Relaxed point defects in InGaAgO4Au (P21/m)

Each is one defect in a periodic cell, named by the atoms that it adds and removes. Nearby atoms may have rearranged, and its site needn't be the most stable one. Unless it was free, the lattice is the bulk crystal's, which may come from another functional.

Ga in place of one O atom (Ag12Au12Ga13In12O47, charge +2, atomic moments summing to 0.8 μB), loosely relaxed in r2SCAN:
96
Lattice="-10.8463 0 -0.0099 -5.4231 9.434 -0.0049 -0.0006 0 -12.5128" pbc="T T T"
In -4.094 3.975 -12.456
In -6.828 2.397 -12.392
In -4.082 0.782 -12.146
O -13.086 3.924 -11.493
O -13.114 7.089 -11.482
O -7.703 0.773 -11.386
O -2.164 0.839 -11.4
O -10.437 2.385 -11.42
O -7.714 4.006 -11.392
O -10.438 5.524 -11.414
O -5.01 5.562 -11.366
O -7.701 7.134 -11.444
O -5.007 8.662 -11.412
O -10.481 8.584 -11.283
O -5.002 2.449 -11.214
Au -10.411 2.352 -9.36
Ag -2.243 3.901 -9.363
Au -10.423 5.493 -9.355
Ag -13.138 7.032 -9.384
Au -4.996 8.622 -9.351
Ag -7.711 0.76 -9.273
Ag -2.164 0.774 -9.305
Ag -7.721 3.95 -9.298
Au -5.009 5.495 -9.31
Ag -7.703 7.081 -9.335
Au -5.02 2.365 -9.164
Au -10.462 8.612 -9.231
O -10.394 2.313 -7.296
O -5.01 5.429 -7.253
O -10.41 5.468 -7.296
O -13.129 6.979 -7.264
O -4.995 8.586 -7.291
O -2.218 0.722 -7.211
O -7.679 3.902 -7.191
O -2.248 3.874 -7.24
O -7.69 7.039 -7.211
O -10.437 8.646 -7.172
O -7.628 0.743 -7.138
O -5.029 2.26 -7.107
Ga -12.308 8.484 -6.366
Ga -9.482 0.73 -6.293
Ga -3.942 0.732 -6.268
Ga -1.348 2.316 -6.343
Ga -6.864 2.389 -6.253
Ga -9.487 3.908 -6.302
Ga -12.235 5.424 -6.338
Ga -6.821 5.478 -6.289
Ga -9.478 7.028 -6.271
Ga -4.085 6.99 -6.305
Ga -6.783 8.584 -6.301
Ga -4.04 3.88 -6.25
O -3.118 2.325 -5.371
O -3.183 5.443 -5.358
O -14.096 8.551 -5.393
O -0.422 0.73 -5.326
O -8.656 2.329 -5.341
O -11.264 3.9 -5.344
O -5.871 3.935 -5.252
O -8.619 5.47 -5.35
O -11.305 6.965 -5.338
O -5.877 7.022 -5.315
O -8.576 8.591 -5.317
Au -5.992 0.568 -4.417
Au -11.245 0.727 -3.294
Ag -2.613 2.532 -3.292
Au -11.172 4.004 -3.303
Ag -8.586 5.519 -3.256
Ag -3.185 5.513 -3.258
Au -5.889 7.045 -3.273
Au -11.308 7.09 -3.292
Ag -14.008 8.637 -3.293
Ag -8.578 2.319 -3.23
Au -5.865 3.941 -3.195
Ag -8.666 8.724 -3.192
Ga -4.842 1.64 -2.453
O -11.307 0.806 -1.254
O -11.296 3.957 -1.263
O -3.384 2.299 -1.151
O -8.617 5.535 -1.172
O -3.22 5.491 -1.169
O -11.307 7.131 -1.247
O -5.895 7.088 -1.234
O -14.028 8.692 -1.2
O -8.573 2.377 -1.134
O -5.892 3.927 -1.143
O -8.694 8.773 -1.082
O -5.783 0.898 -1.012
In -1.39 2.377 -0.121
In -12.227 5.533 -0.095
In -14.923 7.108 -0.068
In -12.228 8.682 -0.065
In -6.81 8.674 -0.087
In -9.5 0.808 -0.024
In -9.502 3.956 -0.035
In -6.816 5.549 -0.025
In -9.514 7.104 -0.039

Ga in place of one Ag atom (Ag11Au12Ga13In12O48, charge +2), loosely relaxed in r2SCAN:
96
Lattice="-10.8463 0 -0.0099 -5.4231 9.434 -0.0049 -0.0006 0 -12.5128" pbc="T T T"
In -9.484 0.782 -12.498
In -4.05 0.786 -12.51
In -6.772 2.356 -12.466
In -9.461 3.936 -12.515
In -4.049 3.927 -12.497
In -14.886 7.066 -12.52
In -9.471 7.073 -12.503
In -12.201 8.645 -12.467
O -2.215 0.783 -11.398
O -13.065 3.919 -11.4
O -7.652 3.935 -11.38
O -13.077 7.065 -11.385
O -7.642 7.081 -11.399
O -4.972 2.346 -11.328
O -10.382 2.364 -11.334
O -10.391 5.498 -11.343
O -4.969 5.506 -11.341
O -15.806 8.643 -11.341
O -10.399 8.659 -11.335
O -7.726 0.789 -11.046
Ga -8.299 0.809 -9.291
Ag -2.264 0.78 -9.308
Au -10.347 2.395 -9.302
Au -4.967 2.356 -9.285
Ag -13.075 3.902 -9.306
Ag -7.627 3.963 -9.298
Au -10.391 5.491 -9.295
Au -4.979 5.509 -9.291
Ag -13.056 7.025 -9.302
Ag -7.66 7.09 -9.306
Au -15.776 8.623 -9.308
Au -10.405 8.64 -9.29
O -7.754 0.799 -7.526
O -10.402 2.368 -7.271
O -4.973 8.645 -7.263
O -2.241 0.785 -7.207
O -4.998 2.36 -7.24
O -13.082 3.922 -7.201
O -7.653 3.94 -7.205
O -10.399 5.496 -7.245
O -4.978 5.509 -7.239
O -13.073 7.063 -7.209
O -7.659 7.082 -7.201
O -10.425 8.644 -7.246
Ga -9.494 0.785 -6.256
Ga -4.061 0.785 -6.271
Ga -6.784 2.398 -6.291
Ga -1.398 2.355 -6.263
Ga -9.453 3.931 -6.261
Ga -12.208 5.487 -6.267
Ga -6.784 5.516 -6.266
Ga -14.874 7.069 -6.268
Ga -9.46 7.065 -6.253
Ga -12.2 8.6 -6.29
Ga -6.817 8.647 -6.273
Ga -4.043 3.935 -6.243
O -5.958 0.784 -5.355
O -8.567 2.306 -5.401
O -13.984 8.698 -5.41
O -8.621 8.656 -5.351
O -11.281 0.787 -5.316
O -3.198 2.345 -5.34
O -11.262 3.903 -5.304
O -5.854 3.945 -5.285
O -8.586 5.495 -5.346
O -3.165 5.506 -5.338
O -11.273 7.059 -5.288
O -5.837 7.103 -5.302
Au -11.254 0.783 -3.249
Au -5.944 0.78 -3.237
Ag -8.557 2.335 -3.225
Ag -3.185 2.345 -3.226
Au -11.248 3.903 -3.245
Au -5.853 3.917 -3.221
Ag -14.003 5.497 -3.232
Ag -8.579 5.504 -3.229
Au -11.275 7.075 -3.224
Au -5.826 7.092 -3.242
Ag -13.982 8.659 -3.232
Ag -8.613 8.658 -3.234
O -11.265 0.784 -1.188
O -11.258 3.915 -1.188
O -5.86 3.913 -1.163
O -11.283 7.086 -1.166
O -5.836 7.083 -1.185
O -5.91 0.781 -1.125
O -8.56 2.32 -1.068
O -3.181 2.354 -1.124
O -8.587 5.503 -1.125
O -3.164 5.496 -1.118
O -8.606 8.647 -1.129
O -13.984 8.677 -1.074
In -1.358 2.356 -0.037
In -12.191 5.494 -0.035
In -6.766 5.505 -0.032
In -6.778 8.644 -0.043

Ga in place of one Ag atom (Ag11Au12Ga13In12O48, charge +1, atomic moments summing to 0.9 μB), loosely relaxed in r2SCAN:
96
Lattice="-10.8463 0 -0.0099 -5.4231 9.434 -0.0049 -0.0006 0 -12.5128" pbc="T T T"
In -9.473 0.78 -12.504
In -4.042 0.781 -12.509
In -6.77 2.348 -12.474
In -4.046 3.923 -12.496
In -14.885 7.064 -12.522
In -9.469 7.071 -12.503
In -12.195 8.646 -12.475
O -2.216 0.78 -11.399
O -10.388 2.365 -11.361
O -13.065 3.92 -11.403
O -7.653 3.933 -11.388
O -13.077 7.061 -11.389
O -7.641 7.072 -11.401
O -4.963 8.635 -11.35
O -4.96 2.346 -11.332
O -10.388 5.496 -11.345
O -4.968 5.5 -11.343
O -10.384 8.65 -11.338
O -7.686 0.782 -11.161
Ga -8.275 0.819 -9.292
Ag -2.257 0.784 -9.306
Au -10.361 2.4 -9.302
Au -4.973 2.353 -9.287
Ag -13.081 3.904 -9.307
Ag -7.649 3.953 -9.299
Au -10.401 5.502 -9.296
Au -4.979 5.504 -9.293
Ag -13.069 7.034 -9.3
Ag -7.654 7.09 -9.305
Au -15.782 8.618 -9.304
Au -10.396 8.65 -9.292
O -7.711 0.793 -7.419
O -2.243 0.788 -7.2
O -10.412 2.373 -7.241
O -4.989 2.362 -7.24
O -13.088 3.927 -7.2
O -7.663 3.939 -7.199
O -10.407 5.501 -7.245
O -4.986 5.508 -7.24
O -13.084 7.069 -7.199
O -7.664 7.079 -7.197
O -10.416 8.645 -7.244
O -4.987 8.641 -7.237
Ga -9.484 0.785 -6.254
Ga -4.056 0.786 -6.267
Ga -6.793 2.378 -6.297
Ga -1.387 2.359 -6.262
Ga -9.465 3.931 -6.255
Ga -12.216 5.497 -6.268
Ga -6.794 5.509 -6.266
Ga -14.887 7.074 -6.263
Ga -9.467 7.072 -6.255
Ga -12.212 8.628 -6.296
Ga -6.81 8.647 -6.27
Ga -4.048 3.934 -6.25
O -8.576 2.322 -5.379
O -13.997 8.681 -5.383
O -11.284 0.785 -5.306
O -5.923 0.787 -5.333
O -3.188 2.351 -5.343
O -11.277 3.926 -5.295
O -5.859 3.935 -5.289
O -8.599 5.501 -5.344
O -3.176 5.505 -5.338
O -11.281 7.072 -5.291
O -5.854 7.081 -5.292
O -8.611 8.654 -5.346
Au -11.265 0.783 -3.246
Au -5.902 0.785 -3.234
Ag -8.558 2.336 -3.227
Ag -3.178 2.35 -3.228
Au -11.269 3.931 -3.242
Au -5.857 3.919 -3.225
Ag -8.589 5.505 -3.23
Ag -3.165 5.498 -3.223
Au -11.279 7.086 -3.227
Au -5.843 7.073 -3.238
Ag -13.981 8.662 -3.231
Ag -8.602 8.654 -3.232
O -11.264 0.779 -1.19
O -11.265 3.926 -1.19
O -5.855 3.907 -1.166
O -11.279 7.086 -1.168
O -5.84 7.069 -1.185
O -5.884 0.779 -1.141
O -8.563 2.33 -1.093
O -3.173 2.352 -1.127
O -8.588 5.504 -1.128
O -3.165 5.49 -1.12
O -8.595 8.642 -1.13
O -13.986 8.661 -1.096
In -12.197 2.353 -0.046
In -9.461 3.932 -0.009
In -12.19 5.498 -0.032
In -6.767 5.496 -0.032
In -6.772 8.641 -0.038

Ga in place of one Au atom (Ag12Au11Ga13In12O48, charge +2), loosely relaxed in r2SCAN:
96
Lattice="-10.8463 0 -0.0099 -5.4231 9.434 -0.0049 -0.0006 0 -12.5128" pbc="T T T"
In -9.48 0.766 -12.502
In -4.065 0.778 -12.51
In -9.484 3.92 -12.507
In -4.056 3.921 -12.49
In -6.8 5.496 -12.514
In -9.488 7.064 -12.498
In -4.061 7.06 -12.5
O -7.618 0.761 -11.46
O -2.25 0.775 -11.413
O -10.392 2.341 -11.352
O -4.995 2.335 -11.368
O -13.086 3.907 -11.415
O -7.662 3.909 -11.409
O -10.412 5.494 -11.352
O -13.076 7.081 -11.44
O -7.675 7.082 -11.404
O -10.438 8.665 -11.386
O -4.99 5.484 -11.344
O -4.985 8.631 -11.349
Ag -7.657 0.768 -9.301
Ag -2.251 0.782 -9.3
Au -10.381 2.345 -9.292
Au -5.004 2.332 -9.28
Ag -7.681 3.921 -9.297
Ag -2.249 3.912 -9.298
Au -10.417 5.517 -9.292
Au -5.004 5.476 -9.285
Ag -13.096 7.074 -9.332
Ag -7.7 7.096 -9.297
Au -4.983 8.633 -9.289
Au -10.454 8.696 -9.291
O -2.241 0.791 -7.174
O -10.382 2.347 -7.23
O -4.997 2.332 -7.19
O -7.668 3.937 -7.17
O -2.25 3.902 -7.178
O -10.413 5.514 -7.23
O -5.006 5.473 -7.224
O -13.1 7.053 -7.205
O -7.688 7.098 -7.176
O -4.977 8.634 -7.227
O -10.439 8.708 -7.191
O -7.601 0.78 -7.121
Ga -4.027 0.793 -6.25
Ga -1.356 2.349 -6.275
Ga -6.813 2.379 -6.258
Ga -9.475 3.934 -6.25
Ga -4.041 3.927 -6.255
Ga -12.23 5.49 -6.291
Ga -6.82 5.521 -6.278
Ga -14.895 7.053 -6.276
Ga -12.246 8.602 -6.268
Ga -6.791 8.649 -6.268
Ga -9.458 0.776 -6.243
Ga -9.477 7.085 -6.244
O -11.275 0.771 -5.287
O -8.599 2.356 -5.307
O -3.173 2.352 -5.289
O -11.286 3.921 -5.291
O -5.862 3.921 -5.251
O -8.611 5.507 -5.32
O -3.182 5.489 -5.331
O -11.292 7.089 -5.291
O -5.869 7.05 -5.28
O -14.025 8.627 -5.337
O -8.612 8.664 -5.309
O -5.821 0.865 -5.009
Au -11.275 0.761 -3.237
Ga -5.589 1.329 -3.235
Ag -8.636 2.326 -3.222
Ag -3.1 2.337 -3.217
Au -11.286 3.912 -3.24
Au -5.858 3.898 -3.224
Ag -13.994 5.521 -3.235
Ag -8.619 5.507 -3.221
Au -5.88 7.023 -3.232
Au -11.285 7.075 -3.25
Ag -14.064 8.612 -3.244
Ag -8.642 8.66 -3.225
O -5.846 0.834 -1.471
O -0.441 0.766 -1.18
O -3.196 2.339 -1.155
O -11.292 3.912 -1.191
O -5.865 3.913 -1.197
O -5.873 7.04 -1.187
O -11.278 7.07 -1.209
O -14.042 8.635 -1.163
O -8.629 8.645 -1.15
O -8.603 2.338 -1.149
O -8.607 5.49 -1.134
O -3.192 5.481 -1.131
In -12.211 8.639 -0.115
In -1.358 2.34 -0.016
In -6.791 2.35 -0.042
In -12.215 5.492 -0.033
In -6.79 8.635 -0.037

Ga in place of one Au atom (Ag12Au11Ga13In12O48, charge +1, atomic moments summing to 0.9 μB), loosely relaxed in r2SCAN:
96
Lattice="-10.8463 0 -0.0099 -5.4231 9.434 -0.0049 -0.0006 0 -12.5128" pbc="T T T"
In -9.488 0.766 -12.499
In -4.07 0.77 -12.505
In -9.488 3.911 -12.506
In -4.057 3.92 -12.483
In -9.489 7.057 -12.496
In -4.063 7.059 -12.497
O -7.646 0.757 -11.433
O -2.251 0.766 -11.407
O -4.991 2.338 -11.353
O -13.083 3.917 -11.408
O -7.666 3.905 -11.408
O -10.41 5.485 -11.351
O -13.078 7.078 -11.432
O -7.671 7.067 -11.404
O -10.43 8.643 -11.37
O -10.402 2.34 -11.348
O -4.986 5.49 -11.34
O -4.993 8.63 -11.348
Ag -7.666 0.77 -9.302
Ag -2.259 0.778 -9.301
Au -10.4 2.346 -9.292
Au -4.996 2.341 -9.284
Ag -13.095 3.927 -9.307
Ag -7.681 3.915 -9.301
Au -10.411 5.502 -9.294
Au -4.991 5.496 -9.287
Ag -13.091 7.083 -9.321
Ag -7.689 7.081 -9.299
Au -4.989 8.637 -9.29
Au -10.433 8.662 -9.293
O -7.637 0.786 -7.153
O -2.246 0.79 -7.181
O -4.993 2.348 -7.213
O -10.398 2.357 -7.233
O -13.092 3.93 -7.194
O -7.672 3.933 -7.179
O -10.41 5.513 -7.234
O -4.993 5.502 -7.23
O -13.092 7.077 -7.194
O -7.677 7.089 -7.18
O -4.984 8.646 -7.229
O -10.43 8.68 -7.212
Ga -9.466 0.785 -6.251
Ga -4.045 0.791 -6.253
Ga -6.806 2.366 -6.264
Ga -1.372 2.36 -6.28
Ga -9.472 3.936 -6.255
Ga -4.044 3.937 -6.262
Ga -12.228 5.506 -6.285
Ga -6.811 5.513 -6.277
Ga -14.891 7.072 -6.271
Ga -9.472 7.084 -6.252
Ga -12.232 8.637 -6.253
Ga -6.798 8.653 -6.271
O -11.283 0.784 -5.29
O -8.603 2.36 -5.319
O -3.171 2.364 -5.324
O -11.285 3.931 -5.291
O -5.862 3.937 -5.281
O -8.607 5.508 -5.326
O -3.181 5.501 -5.331
O -11.285 7.081 -5.288
O -5.867 7.066 -5.281
O -14.031 8.642 -5.333
O -8.608 8.658 -5.323
O -5.846 0.827 -5.132
Au -11.283 0.764 -3.238
Ga -5.531 1.274 -3.237
Ag -8.631 2.333 -3.226
Ag -3.069 2.347 -3.221
Au -11.291 3.924 -3.239
Au -5.866 3.891 -3.23
Ag -14.003 5.515 -3.233
Ag -8.61 5.505 -3.224
Au -5.876 7.023 -3.233
Au -11.279 7.084 -3.245
Ag -14.08 8.613 -3.237
Ag -8.632 8.657 -3.227
O -5.857 0.801 -1.345
O -0.445 0.768 -1.179
O -11.291 3.91 -1.19
O -5.863 3.915 -1.178
O -5.872 7.046 -1.186
O -11.279 7.057 -1.204
O -14.048 8.632 -1.153
O -8.608 2.335 -1.143
O -3.185 2.344 -1.128
O -8.608 5.484 -1.132
O -3.189 5.483 -1.127
O -8.624 8.633 -1.141
In -12.21 8.639 -0.097
In -6.79 2.338 -0.032
In -1.36 2.34 -0.005
In -12.212 5.49 -0.032
In -6.793 5.489 -0.006
In -6.793 8.629 -0.034

Au in place of one O atom (Ag12Au13Ga12In12O47, charge +1), loosely relaxed in r2SCAN:
96
Lattice="-10.8463 0 -0.0099 -5.4231 9.434 -0.0049 -0.0006 0 -12.5128" pbc="T T T"
In -4.068 0.81 -12.481
In -4.063 3.956 -12.474
In -12.213 5.528 -12.5
In -14.901 7.108 -12.471
In -12.216 8.678 -12.514
In -6.781 8.675 -12.502
In -9.481 7.102 -12.45
O -7.651 0.854 -11.478
O -2.245 0.825 -11.368
O -10.408 2.382 -11.35
O -5.021 2.384 -11.367
O -13.089 3.949 -11.375
O -7.654 3.927 -11.426
O -13.083 7.107 -11.358
O -7.654 7.105 -11.354
O -10.404 5.513 -11.314
O -4.983 5.529 -11.315
O -15.815 8.692 -11.326
O -10.417 8.683 -11.31
Ag -7.755 2.232 -9.757
Ag -2.269 0.881 -9.276
Au -10.502 2.355 -9.299
Au -4.949 2.351 -9.315
Ag -2.262 3.926 -9.274
Ag -7.698 4.792 -9.274
Au -10.457 5.49 -9.271
Au -4.945 5.504 -9.269
Ag -13.08 7.061 -9.258
Ag -7.678 7.464 -9.263
Au -10.433 8.632 -9.262
Au -4.969 8.644 -9.266
Au -7.698 0.374 -8.044
O -4.946 2.303 -7.256
O -2.25 0.713 -7.173
O -10.469 2.301 -7.245
O -2.247 3.847 -7.166
O -7.66 3.91 -7.212
O -10.413 5.429 -7.222
O -4.97 5.444 -7.218
O -7.663 7.021 -7.164
O -10.358 8.531 -7.205
O -5.033 8.542 -7.203
O -13.073 6.923 -7.14
Ga -6.748 2.359 -6.329
Ga -9.456 3.853 -6.296
Ga -9.576 0.69 -6.24
Ga -4.035 0.703 -6.246
Ga -1.403 2.283 -6.239
Ga -4.03 3.866 -6.231
Ga -12.213 5.376 -6.229
Ga -6.787 5.448 -6.241
Ga -9.435 6.98 -6.227
Ga -4.041 6.979 -6.224
Ga -6.821 8.57 -6.224
Ga -12.138 8.434 -6.146
O -8.554 2.208 -5.467
O -5.91 0.713 -5.362
O -13.994 8.598 -5.369
O -0.46 0.717 -5.256
O -3.195 2.276 -5.315
O -11.262 3.839 -5.275
O -5.848 3.863 -5.302
O -8.594 5.415 -5.322
O -3.176 5.413 -5.283
O -5.85 7.002 -5.251
O -8.602 8.578 -5.292
O -11.245 6.952 -5.226
Au -5.875 0.746 -3.286
Ag -8.593 2.304 -3.316
Au -0.446 0.761 -3.198
Ag -3.182 2.324 -3.2
Au -11.277 3.902 -3.218
Au -5.851 3.919 -3.249
Ag -8.59 5.478 -3.204
Ag -3.168 5.471 -3.171
Au -11.261 7.029 -3.167
Au -5.85 7.05 -3.194
Ag -14.021 8.613 -3.233
Ag -8.594 8.623 -3.178
O -11.297 0.803 -1.164
O -5.836 0.768 -1.231
O -8.645 2.397 -1.202
O -11.299 3.962 -1.168
O -5.842 3.987 -1.204
O -3.192 2.383 -1.102
O -8.607 5.547 -1.1
O -3.181 5.53 -1.077
O -11.281 7.095 -1.126
O -5.857 7.103 -1.143
O -14.026 8.651 -1.128
O -8.604 8.667 -1.08
In -6.781 2.378 -0.193
In -9.476 0.811 -0.018
In -12.214 2.386 -0.026
In -9.485 3.954 -0.008
In -6.782 5.532 -0.012

In in place of one O atom (Ag12Au12Ga12In13O47, charge +1), loosely relaxed in r2SCAN:
96
Lattice="-10.8463 0 -0.0099 -5.4231 9.434 -0.0049 -0.0006 0 -12.5128" pbc="T T T"
In -4.095 0.775 -12.497
In -9.542 0.776 -12.392
In -6.806 2.362 -12.281
In -12.228 8.62 -12.271
O -2.25 0.775 -11.457
O -2.27 3.917 -11.475
O -7.693 7.068 -11.476
O -10.471 2.391 -11.377
O -7.743 3.988 -11.391
O -10.449 5.497 -11.403
O -5.028 5.489 -11.403
O -13.168 6.994 -11.391
O -5.049 8.597 -11.373
O -4.936 2.375 -11.288
O -10.357 8.614 -11.284
O -7.764 0.777 -11.225
Ag -2.221 0.783 -9.352
Ag -13.088 3.931 -9.378
Ag -7.665 7.083 -9.369
Au -10.419 2.384 -9.32
Ag -7.696 3.99 -9.302
Au -10.408 5.511 -9.344
Au -4.987 5.495 -9.342
Ag -13.117 7.015 -9.302
Au -4.994 8.627 -9.315
Au -4.94 2.382 -9.242
Au -10.367 8.633 -9.239
Ag -7.672 0.787 -9.147
O -10.354 2.372 -7.27
O -13.039 3.948 -7.264
O -10.369 5.525 -7.281
O -4.946 5.504 -7.278
O -7.619 7.086 -7.253
O -15.781 8.651 -7.275
O -2.16 0.798 -7.227
O -4.947 2.364 -7.193
O -7.622 3.974 -7.21
O -13.046 7.058 -7.209
O -10.374 8.668 -7.188
O -7.545 0.798 -7.051
Ga -3.887 0.798 -6.304
Ga -12.141 2.389 -6.329
Ga -6.785 2.466 -6.257
Ga -3.987 3.942 -6.291
Ga -9.438 3.972 -6.311
Ga -12.186 5.493 -6.314
Ga -6.76 5.538 -6.31
Ga -14.865 7.058 -6.316
Ga -9.41 7.09 -6.291
Ga -12.21 8.564 -6.253
Ga -6.72 8.646 -6.318
Ga -9.414 0.795 -6.222
O -8.604 2.431 -5.367
O -3.04 2.418 -5.368
O -13.993 5.492 -5.374
O -8.569 5.539 -5.368
O -14.029 8.596 -5.366
O -8.469 8.612 -5.362
O -11.214 0.797 -5.316
O -11.252 3.967 -5.332
O -5.823 3.988 -5.285
O -11.246 7.04 -5.287
O -5.84 7.062 -5.326
Au -5.614 0.821 -4.504
Au -11.226 0.788 -3.267
Ag -3.19 2.304 -3.276
Ag -8.865 2.878 -3.252
Au -11.373 3.987 -3.291
Ag -3.198 5.324 -3.27
Ag -8.643 5.671 -3.273
Au -5.979 7.007 -3.287
Ag -14.336 8.106 -3.259
Ag -8.625 8.701 -3.274
Au -5.893 3.882 -3.224
Au -11.321 7.126 -3.226
In -7.37 0.749 -2.508
O -11.27 0.774 -1.215
O -3.242 2.33 -1.183
O -11.32 3.926 -1.249
O -5.937 3.852 -1.165
O -8.656 5.485 -1.188
O -3.23 5.502 -1.184
O -11.36 7.132 -1.165
O -5.903 7.056 -1.245
O -8.669 8.652 -1.188
O -8.559 2.274 -1.084
O -13.98 8.706 -1.085
O -5.977 0.768 -0.927
In -1.407 2.346 -0.093
In -12.246 5.495 -0.086
In -6.827 5.489 -0.083
In -6.833 8.637 -0.1
In -9.522 3.92 -0.034
In -4.097 3.919 -0.038
In -9.521 7.067 -0.036
In -4.1 7.065 -0.028

In in place of one O atom (Ag12Au12Ga12In13O47, charge +3), loosely relaxed in r2SCAN:
96
Lattice="-10.8463 0 -0.0099 -5.4231 9.434 -0.0049 -0.0006 0 -12.5128" pbc="T T T"
In -9.483 0.761 -12.515
In -9.496 7.043 -12.488
In -12.235 8.611 -12.4
In -4.058 0.78 -12.195
O -7.672 3.929 -11.468
O -7.652 7.08 -11.487
O -2.157 0.735 -11.417
O -7.687 0.796 -11.372
O -10.421 2.345 -11.395
O -2.264 3.867 -11.438
O -10.417 5.468 -11.365
O -4.999 5.478 -11.405
O -13.116 7.008 -11.394
O -4.999 8.616 -11.403
O -5.022 2.41 -11.281
O -10.4 8.563 -11.228
Ag -7.718 3.997 -9.388
Ag -7.671 7.112 -9.362
Ag -7.69 0.797 -9.259
Ag -2.143 0.79 -9.33
Au -10.4 2.385 -9.339
Ag -2.276 3.908 -9.33
Au -10.431 5.524 -9.311
Au -5.002 5.495 -9.349
Ag -13.135 7.047 -9.309
Au -4.983 8.644 -9.348
Au -5.023 2.371 -9.235
Au -10.442 8.663 -9.174
O -10.39 2.411 -7.272
O -7.728 4.044 -7.273
O -4.997 5.515 -7.287
O -15.817 8.68 -7.293
O -2.185 0.83 -7.226
O -5.014 2.318 -7.155
O -2.269 3.934 -7.201
O -10.441 5.574 -7.247
O -13.11 7.074 -7.201
O -7.688 7.141 -7.223
O -7.592 0.831 -7.098
O -10.461 8.767 -7.089
Ga -6.866 2.565 -6.454
Ga -9.484 0.824 -6.291
Ga -3.895 0.826 -6.346
Ga -12.194 2.407 -6.305
Ga -9.515 4.016 -6.306
Ga -4.053 3.966 -6.258
Ga -12.253 5.502 -6.299
Ga -6.817 5.584 -6.327
Ga -4.078 7.071 -6.304
Ga -12.305 8.569 -6.28
Ga -6.762 8.676 -6.337
Ga -9.476 7.116 -6.244
O -8.625 2.43 -5.362
O -5.894 4 -5.352
O -8.612 5.554 -5.356
O -14.087 8.649 -5.359
O -11.262 0.831 -5.329
O -3.174 2.36 -5.321
O -11.3 3.97 -5.316
O -3.2 5.515 -5.343
O -11.313 7.07 -5.256
O -5.846 7.085 -5.334
O -8.573 8.7 -5.345
Au -6.592 1.082 -4.29
Au -11.229 0.827 -3.284
Au -5.896 3.899 -3.294
Au -11.319 3.959 -3.269
Ag -8.593 5.503 -3.256
Au -5.738 6.971 -3.288
Ag -7.974 8.438 -3.293
Ag -3.135 2.339 -3.206
Ag -8.746 2.487 -3.231
Ag -3.162 5.469 -3.242
Au -11.307 6.991 -3.205
Ag -14.05 8.632 -3.233
In -4.86 0.055 -2.713
O -5.848 7.037 -1.253
O -11.283 0.761 -1.248
O -8.611 2.326 -1.159
O -11.306 3.921 -1.233
O -5.872 3.866 -1.247
O -8.63 5.505 -1.177
O -3.176 5.467 -1.16
O -11.301 7.073 -1.165
O -8.747 8.701 -1.195
O -3.247 2.241 -1.118
O -13.986 8.629 -1.137
O -5.787 0.701 -0.992
In -1.37 2.331 -0.081
In -6.789 5.473 -0.094
In -6.789 8.622 -0.119
In -6.8 2.334 -0.035
In -9.493 3.91 -0.032
In -4.074 3.9 -0.035
In -12.226 5.46 -0.018
In -4.057 7.048 -0.023

In in place of one O atom (Ag12Au12Ga12In13O47, charge +2, atomic moments summing to 0.8 μB), loosely relaxed in r2SCAN:
96
Lattice="-10.8463 0 -0.0099 -5.4231 9.434 -0.0049 -0.0006 0 -12.5128" pbc="T T T"
In -9.484 7.03 -12.461
In -12.226 8.603 -12.395
In -4.046 0.775 -12.141
O -7.67 3.918 -11.475
O -7.631 7.058 -11.468
O -2.134 0.737 -11.383
O -7.694 0.79 -11.379
O -10.402 2.339 -11.418
O -2.248 3.871 -11.438
O -10.404 5.443 -11.37
O -4.987 5.472 -11.405
O -13.108 6.998 -11.394
O -4.981 8.615 -11.409
O -5.017 2.418 -11.269
O -10.401 8.548 -11.209
Au -10.424 2.385 -9.359
Ag -7.722 3.984 -9.385
Ag -7.67 7.097 -9.35
Au -4.998 8.652 -9.351
Ag -7.727 0.808 -9.28
Ag -2.173 0.798 -9.296
Ag -2.283 3.923 -9.333
Au -10.431 5.509 -9.316
Au -5.003 5.503 -9.349
Ag -13.14 7.052 -9.305
Au -5.027 2.392 -9.225
Au -10.452 8.65 -9.165
O -10.447 2.418 -7.299
O -7.737 4.043 -7.269
O -5.012 5.536 -7.291
O -10.455 5.573 -7.257
O -5.012 8.693 -7.287
O -7.667 0.841 -7.153
O -2.243 0.847 -7.203
O -5.038 2.352 -7.164
O -2.292 3.961 -7.211
O -13.13 7.099 -7.2
O -7.7 7.14 -7.222
O -10.484 8.757 -7.103
Ga -6.911 2.545 -6.417
Ga -9.516 0.844 -6.299
Ga -3.964 0.84 -6.28
Ga -12.23 2.422 -6.31
Ga -9.541 4.021 -6.31
Ga -4.077 3.981 -6.262
Ga -12.272 5.52 -6.297
Ga -6.835 5.588 -6.32
Ga -4.095 7.094 -6.303
Ga -12.323 8.611 -6.273
Ga -6.799 8.693 -6.335
Ga -9.497 7.127 -6.239
O -8.705 2.464 -5.391
O -8.633 5.563 -5.356
O -14.117 8.67 -5.363
O -8.591 8.692 -5.355
O -11.29 0.841 -5.331
O -3.183 2.403 -5.32
O -11.327 3.979 -5.323
O -5.908 4.039 -5.342
O -3.218 5.533 -5.347
O -11.333 7.054 -5.27
O -5.857 7.091 -5.329
Au -6.255 1.037 -4.462
Au -11.235 0.838 -3.287
Ag -8.621 2.391 -3.283
Au -11.309 3.947 -3.278
Au -5.891 3.904 -3.292
Ag -8.607 5.491 -3.26
Au -5.7 6.954 -3.286
Ag -7.902 8.391 -3.304
Ag -3.141 2.361 -3.196
Ag -3.143 5.468 -3.248
Au -11.323 6.989 -3.215
Ag -14.003 8.668 -3.246
In -4.778 0.007 -2.62
O -11.278 0.755 -1.247
O -8.582 2.312 -1.196
O -11.296 3.907 -1.239
O -5.859 3.862 -1.244
O -8.615 5.505 -1.177
O -3.163 5.457 -1.162
O -5.831 7.029 -1.246
O -11.286 7.067 -1.157
O -3.239 2.227 -1.088
O -13.97 8.617 -1.144
O -8.72 8.685 -1.114
O -5.774 0.697 -0.951
In -1.361 2.323 -0.073
In -9.477 3.896 -0.066
In -6.777 5.465 -0.093
In -6.779 8.615 -0.098
In -9.473 0.756 -0.032
In -6.787 2.327 -0.034
In -4.063 3.893 -0.033
In -12.21 5.455 -0.028
In -14.891 7.04 -0.036
